Relaxed surfaces of MgMnNa2F6 (Pna21)

Miller indices refer to the conventional cell with roughly a = 11.3 Å, b = 7.8 Å, c = 5.4 Å. A slab's termination, or an adsorbate's site, needn't be the most stable one. Unless it was free, the lattice is the bulk crystal's, which may come from another functional.

A (010) slab (48 F, 8 Mg, 8 Mn and 16 Na atoms), relaxed in r2SCAN+U with the first 28 atoms held:
80
Lattice="5.3939 0 0 0 11.2752 0 0 0 29.0907" pbc="T T F"
F 1.014 8.264 12.84
F 1.707 5.308 12.875
F 1.61 11.016 12.936
F 1.084 2.441 12.969
Mg 0.001 9.91 13.345
Mg 2.698 1.365 13.37
Mn 5.392 4.185 13.365
Mn 2.695 7.09 13.35
F 3.781 8.835 13.747
F 4.307 0.26 13.779
F 4.404 5.967 13.841
F 3.711 3.011 13.875
Na 5.312 1.734 15.245
F 0.591 9.62 15.215
F 2.107 1.145 15.259
Na 2.789 4.554 15.326
Na 2.789 10.191 15.292
F 0.591 3.982 15.403
F 2.107 6.783 15.359
Na 5.312 7.372 15.373
F 3.711 8.649 16.742
F 4.404 0.33 16.777
F 4.307 5.897 16.838
F 3.781 3.197 16.871
Mg 2.698 7.003 17.248
Mn 2.695 1.452 17.268
Mg 0.001 4.272 17.273
Mn 5.392 9.823 17.253
F 2.152 1.148 7.494
F 0.515 9.515 7.464
F 0.501 4.048 7.601
F 2.229 6.764 7.571
Na 0.095 1.877 7.71
Na 2.614 4.617 7.737
Na 0.114 7.335 7.712
Na 2.585 10.218 7.684
F 4.437 0.354 8.955
F 3.768 3.213 9.048
F 3.652 8.706 8.983
F 4.348 5.94 9.074
Mg 2.712 7.025 9.437
Mn 5.38 9.814 9.433
Mn 2.712 1.441 9.455
Mg 5.387 4.298 9.462
F 0.988 2.61 9.931
F 1.644 5.353 9.875
F 1.065 8.046 9.868
F 1.719 10.927 9.926
F 3.289 7.289 11.323
Na 0.095 1.076 11.428
Na 2.615 3.896 11.359
F 4.808 4.48 11.356
Na 0.086 6.718 11.408
F 3.285 1.659 11.496
Na 2.619 9.532 11.466
F 4.806 10.138 11.455
F 1.607 5.381 17.707
F 1.089 8.083 17.699
F 1.019 2.632 17.802
F 1.692 10.959 17.8
F 3.293 7.274 19.133
Na 2.565 3.939 19.249
F 4.791 4.468 19.172
F 4.784 10.122 19.231
Na 0.128 1.129 19.304
F 3.321 1.647 19.268
Na 0.124 6.731 19.301
Na 2.592 9.567 19.368
F 1.211 2.553 20.817
F 1.552 5.439 20.758
F 1.119 8.371 20.789
F 1.517 11.114 20.854
Mg 2.787 1.358 21.103
Mg 5.309 9.922 21.08
Mn 5.305 4.14 21.178
Mn 2.776 7.065 21.158
F 4.262 0.205 21.542
F 3.844 8.76 21.531
F 4.334 5.872 21.645
F 3.749 2.942 21.67

A (010) slab (48 F, 8 Mg, 8 Mn and 16 Na atoms), relaxed in r2SCAN+U:
80
Lattice="5.3939 0 0 0 11.2752 0 0 0 30.3959" pbc="T T F"
F 4.965 10.136 7.437
F 3.113 1.202 7.467
Na 5.301 1.017 7.65
Na 2.789 10.156 7.591
F 1.367 8.453 8.661
F 1.643 5.374 8.844
F 0.994 2.481 8.947
F 1.527 11.108 9.133
Mg 2.663 1.456 9.317
Mg 0.059 9.825 9.28
Mn 0.075 4.249 9.418
Mn 2.624 7.064 9.39
F 3.917 8.664 9.692
F 4.236 0.173 9.766
F 3.804 3.01 9.78
F 4.282 5.871 9.834
F 2.143 1.291 11.248
Na 5.304 1.685 11.18
F 0.609 9.522 11.185
Na 2.787 10.221 11.185
Na 2.831 4.504 11.303
F 0.615 4.006 11.413
F 2.045 6.746 11.362
Na 5.238 7.335 11.372
F 4.397 0.31 12.748
F 3.68 8.633 12.691
F 4.277 5.873 12.825
F 3.811 3.18 12.851
Mg 2.672 6.992 13.245
Mn 5.38 9.801 13.206
Mn 2.704 1.451 13.259
Mg 0.001 4.264 13.291
F 1.59 5.383 13.718
F 1.066 8.069 13.656
F 1.684 10.949 13.682
F 1.032 2.637 13.79
F 3.295 7.293 15.1
Na 0.09 1.072 15.183
Na 2.595 3.899 15.176
F 4.786 4.483 15.175
Na 0.09 6.71 15.213
Na 2.595 9.537 15.22
F 4.786 10.12 15.221
F 3.295 1.655 15.296
F 1.033 8.275 16.607
F 1.065 2.431 16.741
F 1.685 5.312 16.715
F 1.59 11.02 16.678
Mn 2.704 7.089 17.137
Mg 0.001 9.902 17.105
Mg 2.672 1.355 17.151
Mn 5.38 4.164 17.19
F 3.812 8.817 17.546
F 4.277 0.236 17.571
F 4.398 5.948 17.648
F 3.68 2.996 17.706
F 2.045 1.109 19.035
Na 5.239 1.698 19.024
F 0.615 9.645 18.983
F 2.143 6.929 19.148
Na 2.832 10.142 19.092
F 0.609 3.885 19.211
Na 2.787 4.584 19.211
Na 5.304 7.323 19.216
F 4.283 0.234 20.562
F 4.236 5.81 20.63
F 3.804 8.648 20.617
F 3.917 3.026 20.704
Mn 2.624 1.427 21.006
Mn 0.075 9.887 20.978
Mg 0.059 4.188 21.116
Mg 2.663 7.094 21.079
F 1.527 5.472 21.264
F 0.995 8.119 21.449
F 1.643 11.013 21.553
F 1.367 2.816 21.734
Na 5.302 6.654 22.747
Na 2.789 4.518 22.805
F 3.114 6.839 22.929
F 4.964 4.499 22.959

A (201) slab (72 F, 12 Mg, 12 Mn and 24 Na atoms), relaxed in r2SCAN+U with the first 40 atoms held:
120
Lattice="7.8053 0 0 0 15.6046 0 0 0 25.4443" pbc="T T F"
Na 2.015 6.606 11.307
Na 1.887 14.409 11.307
Na 1.934 2.584 11.433
Na 1.969 10.386 11.433
F 7.288 5.203 11.483
F 4.42 13.005 11.483
F 3.42 0.446 11.622
F 0.422 0.564 11.601
F 0.483 8.249 11.622
F 3.481 8.366 11.601
F 4.292 5.29 11.661
F 7.416 13.092 11.661
Na 5.918 3.174 11.756
Na 5.79 10.976 11.756
Na 5.837 6.955 11.883
Na 5.871 14.758 11.883
F 5.904 1.235 12.931
F 5.804 9.038 12.931
F 0.389 2.879 13.087
F 3.514 10.681 13.087
F 3.385 3.061 13.166
F 0.518 10.863 13.166
F 2.001 5.518 13.296
F 1.901 13.32 13.296
Mg 7.793 0.986 13.51
Mn 7.798 4.89 13.509
Mg 3.915 8.788 13.51
Mn 3.91 12.692 13.509
Mn 3.895 1.051 13.568
Mg 3.89 4.951 13.571
Mn 0.007 8.853 13.568
Mg 0.013 12.753 13.571
F 5.76 4.333 13.797
F 5.948 12.135 13.797
F 4.325 6.877 13.909
F 7.383 14.679 13.909
F 7.322 6.861 14.026
F 4.386 14.663 14.026
F 1.858 0.787 14.137
F 2.045 8.589 14.137
F 4.47 1.122 7.649
Na 1.802 2.649 7.623
F 7.229 8.913 7.648
Na 2.118 10.45 7.623
F 0.35 4.281 7.732
F 3.371 4.279 7.679
F 0.539 12.073 7.681
F 3.56 12.088 7.73
F 7.515 1.159 7.758
Na 1.892 5.934 7.755
F 4.187 8.967 7.758
Na 2.01 13.735 7.755
Na 5.734 7.158 7.937
Na 5.961 14.962 7.938
Na 5.978 2.837 7.955
Na 5.735 10.637 7.958
F 5.875 5.035 8.952
F 5.836 12.838 8.953
F 0.365 6.617 9.193
F 3.402 6.784 9.238
F 3.545 14.422 9.187
F 0.505 14.584 9.241
F 1.919 1.44 9.445
F 1.982 9.243 9.446
Mn 3.941 0.837 9.616
Mg 7.734 4.729 9.604
Mn 3.908 4.753 9.638
Mn 7.766 8.636 9.613
Mg 3.978 12.533 9.602
Mn 7.802 12.554 9.638
Mg 0.034 0.889 9.672
Mg 3.867 8.693 9.673
F 5.978 0.291 9.961
F 7.361 2.814 10.007
F 5.728 8.094 9.961
F 4.346 10.618 10.007
F 4.382 2.807 10.159
F 1.839 4.527 10.176
F 7.324 10.607 10.156
F 2.067 12.333 10.176
Na 1.98 2.842 15.245
Na 1.922 10.644 15.246
F 7.336 1.481 15.395
Na 1.973 6.707 15.416
F 4.373 9.283 15.395
Na 1.93 14.509 15.416
F 4.317 1.631 15.503
F 0.45 4.526 15.533
F 3.452 4.65 15.474
F 7.392 9.435 15.503
F 3.452 12.328 15.533
F 0.451 12.452 15.474
Na 5.918 3.235 15.844
Na 5.809 7.156 15.751
Na 5.791 11.037 15.844
Na 5.899 14.958 15.751
F 3.701 6.935 17.03
F 0.248 7.1 17.035
F 0.202 14.737 17.031
F 3.654 14.902 17.035
F 5.803 5.247 17.073
F 5.905 13.049 17.073
F 2.008 1.487 17.209
F 1.895 9.29 17.209
Mg 3.934 1.247 17.342
Mg 3.846 4.979 17.339
Mg 7.774 9.049 17.342
Mg 0.056 12.781 17.34
Mn 7.787 1.164 17.42
Mn 3.921 8.966 17.42
Mn 0.088 5.069 17.507
Mn 3.814 12.871 17.507
F 5.777 0.766 17.731
F 5.931 8.568 17.731
F 4.202 3.127 17.754
F 7.506 10.929 17.755
F 7.445 3.118 17.861
F 4.263 10.92 17.861
F 2.051 5.015 18.023
F 1.851 12.817 18.023

A (100) slab (24 F, 4 Mg, 4 Mn and 8 Na atoms), relaxed in r2SCAN+U:
40
Lattice="5.3939 0 0 0 7.8053 0 0 0 25.576" pbc="T T F"
F 1.626 4.051 7.635
F 1.806 7.715 7.673
Na 2.522 2.001 8.295
F 4.861 5.807 8.264
Na 2.652 5.805 8.522
Mn 0.063 7.742 8.632
Mg 0.074 3.996 8.693
F 0.299 2.034 8.765
F 3.708 3.616 9.454
F 3.745 0.467 9.725
F 0.933 4.373 10.364
F 1.051 7.44 10.422
Na 5.353 1.834 11.091
F 3.325 5.948 11.126
Mn 2.752 3.946 11.32
Mg 2.737 7.797 11.38
F 2.188 1.905 11.544
Na 0.107 5.908 11.802
F 4.439 3.417 12.445
F 4.343 0.377 12.524
F 1.743 4.387 13.132
F 1.646 7.427 13.053
Na 2.805 1.896 13.775
F 4.885 5.899 14.034
Mg 0.041 0.006 14.197
Mn 0.056 3.857 14.257
F 0.628 1.856 14.453
Na 2.657 5.97 14.486
F 3.749 0.366 15.156
F 3.632 3.429 15.215
F 1.049 7.336 15.851
F 1.013 4.188 16.121
F 2.995 5.77 16.815
Mn 2.761 0.063 16.946
Mg 2.772 3.807 16.885
Na 5.348 1.998 17.048
F 2.164 1.997 17.315
Na 5.22 5.803 17.279
F 4.504 0.089 17.904
F 4.325 3.752 17.94

A (001) slab (48 F, 8 Mg, 8 Mn and 16 Na atoms), relaxed in r2SCAN+U with the first 32 atoms held:
80
Lattice="7.8053 0 0 0 11.2752 0 0 0 25.081" pbc="T T F"
F 5.904 1.145 10.603
F 5.804 6.783 10.603
Na 2.015 3.904 11.111
Na 1.887 9.541 11.111
Mg 7.793 1.365 11.194
Mn 3.895 1.452 11.192
Mg 3.915 7.003 11.194
Mn 0.007 7.09 11.192
Na 5.837 4.554 11.286
Na 5.871 10.191 11.286
F 1.858 1.655 11.785
F 2.045 7.293 11.785
F 7.288 3.011 12.208
F 4.42 8.649 12.208
F 4.292 3.197 12.277
F 7.416 8.835 12.277
F 7.383 0.26 12.804
F 4.325 5.897 12.804
F 4.386 0.33 12.9
F 7.322 5.967 12.9
F 2.001 4.492 13.3
F 1.901 10.13 13.3
Na 5.918 1.734 13.808
Na 5.79 7.372 13.808
Mn 7.798 4.185 13.889
Mg 3.89 4.272 13.891
Mn 3.91 9.823 13.889
Mg 0.013 9.91 13.891
Na 1.934 1.084 13.983
Na 1.969 6.722 13.983
F 5.76 3.982 14.482
F 5.948 9.62 14.482
F 7.76 0.401 7.624
F 3.946 6.038 7.624
F 4.005 0.521 7.716
F 7.702 6.159 7.715
F 1.985 3.987 7.864
F 1.917 9.626 7.864
Na 1.935 1.53 8.14
Na 1.966 7.168 8.14
Na 5.94 1.511 8.362
Na 5.766 7.148 8.362
F 5.73 3.914 8.54
Mn 0.025 4.336 8.507
F 5.978 9.551 8.541
Mn 3.877 9.973 8.507
Mg 3.789 4.392 8.551
Mg 0.113 10.031 8.551
F 0.293 2.505 9.535
F 3.487 2.684 9.533
F 3.609 8.142 9.534
F 0.416 8.322 9.533
F 3.52 5.322 10.226
F 0.384 10.96 10.226
F 0.336 5.193 10.347
F 3.568 10.83 10.347
F 0.273 2.338 14.801
F 3.432 2.561 14.826
F 3.63 7.976 14.801
F 0.471 8.198 14.826
F 3.54 5.409 15.504
F 0.362 11.047 15.504
F 0.321 5.413 15.603
F 3.581 11.05 15.604
Mg 0.073 1.495 16.518
Mg 3.828 7.132 16.518
F 5.94 1.076 16.569
Mn 3.84 1.587 16.606
F 5.767 6.714 16.569
Mn 0.061 7.225 16.606
Na 5.911 4.333 16.728
Na 5.796 9.97 16.728
Na 1.95 4.344 16.933
Na 1.951 9.981 16.934
F 1.869 1.135 17.212
F 2.033 6.773 17.212
F 7.756 3.197 17.359
F 3.951 8.834 17.359
F 4.001 3.354 17.491
F 7.705 8.991 17.492
